Relaxed surfaces of N2Ca3 (P-1)

Miller indices refer to the conventional cell with roughly a = 6.4 Å, b = 6.5 Å, c = 15.9 Å, alpha = 84.3°, beta = 97.3°, gamma = 122.5°. A slab's termination, or an adsorbate's site, needn't be the most stable one. Unless it was free, the lattice is the bulk crystal's, which may come from another functional.

A (001) slab (18 Ca and 12 N atoms), relaxed in PBEsol:
30
Lattice="6.1782 0 0 3.0702 5.6199 0 0 0 28.7466" pbc="T T F"
Ca 9.198 5.611 7.698
Ca 6.128 3.732 7.803
Ca 3.052 1.862 7.878
N 7.111 1.824 8.662
N 4.01 3.78 8.708
N 7.147 5.611 8.749
Ca 5.003 5.361 10.245
Ca 5.389 1.823 10.267
Ca 8.141 4.007 10.254
N 6.173 3.704 11.549
N 0.024 0 11.909
Ca 7.09 2.027 13.013
Ca 4.314 3.762 13.036
Ca 7.117 5.41 13.027
N 3.109 1.844 13.946
N 6.139 3.776 14.801
Ca 2.132 0.21 15.72
Ca 4.935 1.858 15.711
Ca 2.158 3.593 15.734
N 6.154 0 16.838
N 3.075 1.916 17.198
Ca 4.245 0.259 18.501
Ca 1.107 1.613 18.493
Ca 3.859 3.797 18.479
N 2.102 0.009 19.998
N 5.239 1.84 20.038
N 2.137 3.796 20.085
Ca 3.12 1.888 20.944
Ca 6.197 3.758 20.868
Ca 0.051 0.009 21.049
